Relaxed crystal structures

Y2GeSe (R-3m), relaxed in r2SCAN:
{"group": "R-3m", "cell": {"a": 4.13, "c": 20.4}, "sites": [["Ge", "3a", 0, 0, 0], ["Se", "3b", 0, 0, 0.5], ["Y", "6c", 0, 0, 0.255]]}

Y2Ru3Ge (R-3m), relaxed in r2SCAN:
{"group": "R-3m", "cell": {"a": 5.437, "c": 12.531}, "sites": [["Ge", "3a", 0, 0, 0], ["Ru", "9d", 0.5, 0, 0.5], ["Y", "6c", 0, 0, 0.3752]]}

YAlGe (Cmcm), relaxed in r2SCAN:
{"group": "Cmcm", "cell": {"a": 4.032, "b": 10.476, "c": 5.758}, "sites": [["Y", "4c", 0, 0.3101, 0.25], ["Ge", "4c", 0, 0.6049, 0.25], ["Al", "4a", 0, 0, 0]]}

Y2AlGe2 (Immm), relaxed in r2SCAN:
{"group": "Immm", "cell": {"a": 8.717, "b": 5.986, "c": 4.092}, "sites": [["Y", "4f", 0.2118, 0.5, 0], ["Al", "2a", 0, 0, 0], ["Ge", "4h", 0, 0.2832, 0.5]]}

Y2Al3Ge (R-3m), relaxed in r2SCAN:
{"group": "R-3m", "cell": {"a": 5.499, "c": 13.597}, "sites": [["Ge", "3a", 0, 0, 0], ["Al", "9d", 0.5, 0, 0.5], ["Y", "6c", 0, 0, 0.3778]]}

YMgGe (P-62m), relaxed in r2SCAN:
{"group": "P-62m", "cell": {"a": 7.369, "c": 4.225}, "sites": [["Y", "3f", 0.5971, 0, 0], ["Mg", "3g", 0.2517, 0, 0.5], ["Ge", "2d", "1/3", "2/3", 0.5], ["Ge", "1a", 0, 0, 0]]}

YMgGe (I4/mmm), relaxed in r2SCAN:
{"group": "I4/mmm", "cell": {"a": 4.181, "c": 15.259}, "sites": [["Y", "4e", 0, 0, 0.1696], ["Mg", "4c", 0, 0.5, 0], ["Ge", "4e", 0, 0, 0.3653]]}

YTiGe (I4/mmm), relaxed in LDA:
{"group": "I4/mmm", "cell": {"a": 3.936, "c": 15.219}, "sites": [["Y", "4e", 0, 0, 0.1746], ["Ti", "4c", 0, 0.5, 0], ["Ge", "4e", 0, 0, 0.3776]]}

YGaGe (Cmcm), relaxed in r2SCAN:
{"group": "Cmcm", "cell": {"a": 4.082, "b": 10.392, "c": 5.793}, "sites": [["Y", "4c", 0, 0.3209, 0.25], ["Ge", "4c", 0, 0.6131, 0.25], ["Ga", "4a", 0, 0, 0]]}
